Relaxed structures: R-3m KPrTe2(0001) on F-43m GaAs(111)A

6 cells of KPrTe2(0001) on 8 of GaAs(111)A, with [1-100] along [10-1]; the film is strained by −0.3% and −0.3% in the plane and +0.3% along its normal. The learned potential PET-MAD placed the film on the substrate, for up to three pairs of terminations. DFT then relaxed up to 6 Å on each side of the interface, with the rest of the substrate held and the rest of the film rigid, and the same atoms of each slab alone.

The interface (56 As, 56 Ga, 18 K, 18 Pr and 36 Te atoms), relaxed in r2SCAN+rVV10:
184
Lattice="7.9899 0 0 0 13.8389 0 0 0 61.44" pbc="T T F"
Ga 7.988 0.003 6.888
Ga 3.993 6.923 6.888
As 3.997 2.301 7.753
As 0.002 9.221 7.753
As 7.989 2.205 8.178
As 2.09 5.814 8.174
As 5.909 5.815 8.168
As 3.994 9.125 8.178
As 1.914 12.734 8.168
As 6.084 12.733 8.174
Ga 3.997 0.145 8.836
Ga 2.13 3.381 8.83
Ga 5.86 3.386 8.835
Ga 0.002 7.064 8.836
Ga 1.865 10.306 8.835
Ga 6.125 10.3 8.83
Ga 0.009 -0.001 9.396
Ga 4.004 6.918 9.396
As 1.994 3.462 11.361
As 5.996 3.461 11.364
As 0.001 6.913 11.363
As 2.001 10.381 11.364
As 5.989 10.381 11.361
As 3.996 13.832 11.363
As -0.001 -0.001 11.699
As 3.994 6.918 11.699
Ga 1.998 1.153 12.252
Ga 5.992 1.153 12.252
Ga 0 4.613 12.252
Ga 3.995 4.613 12.252
Ga 1.998 8.073 12.252
Ga 5.992 8.073 12.252
Ga 0 11.532 12.252
Ga 3.995 11.532 12.252
As 1.998 1.153 14.698
As 5.992 1.153 14.698
As 0 4.613 14.698
As 3.995 4.613 14.698
As 1.998 8.073 14.698
As 5.992 8.073 14.698
As 0 11.532 14.698
As 3.995 11.532 14.698
Ga 0 2.307 15.514
Ga 3.995 2.307 15.514
Ga 1.998 5.766 15.514
Ga 5.992 5.766 15.514
Ga 0 9.226 15.514
Ga 3.995 9.226 15.514
Ga 1.998 12.686 15.514
Ga 5.992 12.686 15.514
As 0 2.307 17.96
As 3.995 2.307 17.96
As 1.998 5.766 17.96
As 5.992 5.766 17.96
As 0 9.226 17.96
As 3.995 9.226 17.96
As 1.998 12.686 17.96
As 5.992 12.686 17.96
Ga 0 0 18.776
Ga 3.995 0 18.776
Ga 1.998 3.46 18.776
Ga 5.992 3.46 18.776
Ga 0 6.919 18.776
Ga 3.995 6.919 18.776
Ga 1.998 10.379 18.776
Ga 5.992 10.379 18.776
As 0 0 21.222
As 3.995 0 21.222
As 1.998 3.46 21.222
As 5.992 3.46 21.222
As 0 6.919 21.222
As 3.995 6.919 21.222
As 1.998 10.379 21.222
As 5.992 10.379 21.222
Ga 1.998 1.153 22.038
Ga 5.992 1.153 22.038
Ga 0 4.613 22.038
Ga 3.995 4.613 22.038
Ga 1.998 8.073 22.038
Ga 5.992 8.073 22.038
Ga 0 11.532 22.038
Ga 3.995 11.532 22.038
As 6.009 1.14 24.48
As 1.973 1.151 24.48
As 4.001 4.639 24.478
As 7.989 4.616 24.505
As 2.002 8.066 24.492
As 5.981 8.078 24.492
As 0.005 11.536 24.495
As 3.993 11.541 24.505
Ga 3.994 2.312 25.195
Ga 0 9.218 25.296
Ga 3.986 9.229 25.348
Ga 7.98 2.307 25.37
Ga 2.004 5.766 25.354
Ga 5.993 5.782 25.355
Ga 1.991 12.697 25.366
Ga 6.004 12.681 25.366
As 3.995 2.31 27.675
As 2.25 5.87 27.843
As 5.758 5.898 27.844
As 3.98 9.013 27.847
As 0.002 9.195 27.81
Ga 4.005 13.665 27.832
As 7.974 1.995 27.861
Ga 1.81 3.525 27.925
Ga 6.166 3.549 27.925
Ga 2.086 10.489 27.927
Ga 5.89 10.464 27.923
As 6.268 12.834 27.869
As 1.73 12.859 27.871
Ga 0.016 6.72 28.033
K 3.996 6.931 30.582
K 3.996 11.554 30.722
K 3.985 2.28 30.867
Te 1.28 6.925 32.549
Te 1.259 2.313 32.611
Te 5.372 4.634 32.617
Te 5.369 9.222 32.602
Te 1.286 11.525 32.589
Te 5.373 13.819 32.656
Pr 6.664 2.312 34.424
Pr 2.635 4.626 34.37
Pr 6.679 6.926 34.397
Pr 2.642 9.22 34.362
Pr 6.677 11.517 34.414
Pr 2.632 13.831 34.389
Te 7.986 -0.001 36.187
Te 3.991 2.306 36.187
Te 7.986 4.612 36.187
Te 3.991 6.919 36.187
Te 7.986 9.225 36.187
Te 3.991 11.532 36.187
K 5.322 -0.001 38.469
K 1.327 2.306 38.469
K 5.322 4.612 38.469
K 1.327 6.919 38.469
K 5.322 9.225 38.469
K 1.327 11.532 38.469
Te 2.659 -0.001 40.752
Te 6.654 2.306 40.752
Te 2.659 4.612 40.752
Te 6.654 6.919 40.752
Te 2.659 9.225 40.752
Te 6.654 11.532 40.752
Pr 7.986 -0.001 42.542
Pr 3.991 2.306 42.542
Pr 7.986 4.612 42.542
Pr 3.991 6.919 42.542
Pr 7.986 9.225 42.542
Pr 3.991 11.532 42.542
Te 5.322 -0.001 44.331
Te 1.327 2.306 44.331
Te 5.322 4.612 44.331
Te 1.327 6.919 44.331
Te 5.322 9.225 44.331
Te 1.327 11.532 44.331
K 2.659 -0.001 46.614
K 6.654 2.306 46.614
K 2.659 4.612 46.614
K 6.654 6.919 46.614
K 2.659 9.225 46.614
K 6.654 11.532 46.614
Te 7.986 -0.001 48.897
Te 3.991 2.306 48.897
Te 7.986 4.612 48.897
Te 3.991 6.919 48.897
Te 7.986 9.225 48.897
Te 3.991 11.532 48.897
Pr 1.308 2.302 50.706
Pr 5.346 4.61 50.698
Pr 1.308 6.915 50.706
Pr 5.346 9.223 50.698
Pr 1.308 11.528 50.706
Pr 5.346 13.835 50.698
Te 6.683 2.305 52.504
Te 2.638 4.609 52.527
Te 6.683 6.918 52.504
Te 2.638 9.222 52.527
Te 6.683 11.531 52.504
Te 2.638 13.835 52.527
K 4.015 2.3 54.447
K 4.015 6.913 54.447
K 4.015 11.526 54.447

The strained slab of R-3m KPrTe2(0001) alone (18 K, 18 Pr and 36 Te atoms), relaxed in r2SCAN+rVV10:
72
Lattice="7.9899 0 0 0 13.8389 0 0 0 38.4" pbc="T T F"
K 3.973 2.3 7.356
K 3.971 6.914 7.356
K 3.972 11.528 7.356
Te 1.295 2.3 9.261
Te 5.357 4.607 9.254
Te 1.294 6.913 9.262
Te 5.357 9.22 9.254
Te 1.294 11.526 9.262
Te 5.357 13.832 9.255
Pr 2.64 4.606 11.045
Pr 2.64 9.219 11.044
Pr 2.64 13.832 11.045
Pr 6.678 2.3 11.062
Pr 6.677 6.912 11.062
Pr 6.677 11.525 11.062
Te 3.994 2.3 12.844
Te 7.989 4.606 12.844
Te 3.994 6.913 12.844
Te 7.989 9.219 12.844
Te 3.994 11.525 12.844
Te 7.989 13.832 12.844
K 1.33 2.3 15.126
K 5.325 4.606 15.126
K 1.33 6.913 15.126
K 5.325 9.219 15.126
K 1.33 11.525 15.126
K 5.325 13.832 15.126
Te 6.657 2.3 17.409
Te 2.662 4.606 17.409
Te 6.657 6.913 17.409
Te 2.662 9.219 17.409
Te 6.657 11.525 17.409
Te 2.662 13.832 17.409
Pr 3.994 2.3 19.199
Pr 7.989 4.606 19.199
Pr 3.994 6.913 19.199
Pr 7.989 9.219 19.199
Pr 3.994 11.525 19.199
Pr 7.989 13.832 19.199
Te 1.33 2.3 20.988
Te 5.325 4.606 20.988
Te 1.33 6.913 20.988
Te 5.325 9.219 20.988
Te 1.33 11.525 20.988
Te 5.325 13.832 20.988
K 6.657 2.3 23.271
K 2.662 4.606 23.271
K 6.657 6.913 23.271
K 2.662 9.219 23.271
K 6.657 11.525 23.271
K 2.662 13.832 23.271
Te 3.994 2.3 25.554
Te 7.989 4.606 25.554
Te 3.994 6.913 25.554
Te 7.989 9.219 25.554
Te 3.994 11.525 25.554
Te 7.989 13.832 25.554
Pr 1.311 2.296 27.363
Pr 5.349 4.604 27.355
Pr 1.311 6.909 27.363
Pr 5.349 9.216 27.355
Pr 1.311 11.522 27.363
Pr 5.349 13.829 27.355
Te 6.686 2.299 29.161
Te 2.641 4.603 29.184
Te 6.686 6.912 29.161
Te 2.641 9.216 29.184
Te 6.686 11.525 29.161
Te 2.641 13.829 29.184
K 4.018 2.294 31.104
K 4.018 6.907 31.104
K 4.018 11.52 31.104

The interface (56 As, 56 Ga, 18 K, 18 Pr and 36 Te atoms), relaxed in r2SCAN+rVV10:
184
Lattice="7.9899 0 0 0 13.8389 0 0 0 64" pbc="T T F"
As 4.051 2.331 7.285
As 7.944 2.33 7.287
As 5.997 5.704 7.283
As 3.949 9.249 7.287
As 0.056 9.25 7.285
As 2.002 12.624 7.283
Ga 0.418 0.232 8.384
Ga 3.59 0.231 8.381
Ga 2.004 2.982 8.381
Ga 5.997 3.459 8.363
Ga 4.413 7.151 8.384
Ga 7.585 7.151 8.381
Ga 5.999 9.901 8.381
Ga 2.002 10.379 8.363
As 2 3.481 10.791
As 5.994 3.458 10.816
As 0.018 6.909 10.794
As 3.98 6.908 10.794
As 1.999 10.378 10.816
As 5.995 10.4 10.791
As 4.013 13.829 10.794
As 7.974 13.827 10.794
Ga 1.998 1.155 11.618
Ga 5.993 1.17 11.614
Ga 4.011 4.605 11.615
Ga 7.975 4.605 11.614
Ga 1.998 8.089 11.614
Ga 5.993 8.075 11.618
Ga 0.016 11.524 11.615
Ga 3.98 11.525 11.614
As 1.998 1.153 14.072
As 5.992 1.153 14.072
As 0 4.613 14.072
As 3.995 4.613 14.072
As 1.998 8.073 14.072
As 5.992 8.073 14.072
As 0 11.532 14.072
As 3.995 11.532 14.072
Ga 0 2.307 14.888
Ga 3.995 2.307 14.888
Ga 1.998 5.766 14.888
Ga 5.992 5.766 14.888
Ga 0 9.226 14.888
Ga 3.995 9.226 14.888
Ga 1.998 12.686 14.888
Ga 5.992 12.686 14.888
As 0 2.307 17.334
As 3.995 2.307 17.334
As 1.998 5.766 17.334
As 5.992 5.766 17.334
As 0 9.226 17.334
As 3.995 9.226 17.334
As 1.998 12.686 17.334
As 5.992 12.686 17.334
Ga 0 0 18.149
Ga 3.995 0 18.149
Ga 1.998 3.46 18.149
Ga 5.992 3.46 18.149
Ga 0 6.919 18.149
Ga 3.995 6.919 18.149
Ga 1.998 10.379 18.149
Ga 5.992 10.379 18.149
As 0 0 20.596
As 3.995 0 20.596
As 1.998 3.46 20.596
As 5.992 3.46 20.596
As 0 6.919 20.596
As 3.995 6.919 20.596
As 1.998 10.379 20.596
As 5.992 10.379 20.596
Ga 1.998 1.153 21.411
Ga 5.992 1.153 21.411
Ga 0 4.613 21.411
Ga 3.995 4.613 21.411
Ga 1.998 8.073 21.411
Ga 5.992 8.073 21.411
Ga 0 11.532 21.411
Ga 3.995 11.532 21.411
As 1.998 1.153 23.858
As 5.992 1.153 23.858
As 0 4.613 23.858
As 3.995 4.613 23.858
As 1.998 8.073 23.858
As 5.992 8.073 23.858
As 0 11.532 23.858
As 3.995 11.532 23.858
Ga 1.998 5.766 24.3
Ga 1.998 12.685 24.334
Ga 0.019 2.294 24.778
Ga 3.976 2.294 24.778
Ga 5.992 5.791 24.78
Ga 0.019 9.216 24.78
Ga 3.976 9.216 24.78
Ga 5.992 12.71 24.785
As 1.996 5.782 26.584
As 1.996 12.705 26.627
As 0.128 2.269 27.373
As 3.864 2.27 27.374
As 5.991 5.824 27.357
As 0.133 9.19 27.379
As 3.86 9.19 27.38
As 5.991 12.74 27.374
Ga 5.992 3.402 27.599
Ga 5.991 10.314 27.608
Ga 1.996 3.861 28.031
Ga 0.33 6.716 28.067
Ga 3.661 6.716 28.068
Ga 1.996 10.786 28.071
Ga 0.325 13.643 28.102
Ga 3.667 13.642 28.102
As 1.993 5.748 29.787
As 1.995 12.707 29.864
K 2.067 1.27 32.755
K 2.071 10.619 32.774
K 2.062 5.96 32.988
Te 7.386 1.335 34.826
Te 3.43 3.608 34.845
Te 7.384 10.567 34.829
Te 3.437 12.872 34.846
Te 7.349 5.952 34.866
Te 3.434 8.293 34.852
Pr 4.763 1.332 36.627
Pr 0.724 3.637 36.614
Pr 4.742 5.95 36.632
Pr 0.723 8.266 36.616
Pr 4.763 10.572 36.629
Pr 0.731 12.871 36.608
Te 2.076 1.338 38.423
Te 6.071 3.645 38.423
Te 2.076 5.951 38.423
Te 6.071 8.258 38.423
Te 2.076 10.564 38.423
Te 6.071 12.871 38.423
K 7.402 1.338 40.706
K 3.407 3.645 40.706
K 7.402 5.951 40.706
K 3.407 8.258 40.706
K 7.402 10.564 40.706
K 3.407 12.871 40.706
Te 4.739 1.338 42.989
Te 0.744 3.645 42.989
Te 4.739 5.951 42.989
Te 0.744 8.258 42.989
Te 4.739 10.564 42.989
Te 0.744 12.871 42.989
Pr 2.076 1.338 44.778
Pr 6.071 3.645 44.778
Pr 2.076 5.951 44.778
Pr 6.071 8.258 44.778
Pr 2.076 10.564 44.778
Pr 6.071 12.871 44.778
Te 7.402 1.338 46.568
Te 3.407 3.645 46.568
Te 7.402 5.951 46.568
Te 3.407 8.258 46.568
Te 7.402 10.564 46.568
Te 3.407 12.871 46.568
K 4.739 1.338 48.851
K 0.744 3.645 48.851
K 4.739 5.951 48.851
K 0.744 8.258 48.851
K 4.739 10.564 48.851
K 0.744 12.871 48.851
Te 2.076 1.338 51.133
Te 6.071 3.645 51.133
Te 2.076 5.951 51.133
Te 6.071 8.258 51.133
Te 2.076 10.564 51.133
Te 6.071 12.871 51.133
Pr 7.383 1.335 52.942
Pr 3.431 3.642 52.935
Pr 7.383 5.947 52.942
Pr 3.431 8.255 52.935
Pr 7.383 10.56 52.942
Pr 3.431 12.868 52.935
Te 4.768 1.338 54.74
Te 4.768 5.951 54.74
Te 4.768 10.564 54.74
Te 0.723 3.642 54.763
Te 0.723 8.255 54.763
Te 0.723 12.868 54.763
K 2.1 1.333 56.684
K 2.1 5.946 56.684
K 2.1 10.559 56.684
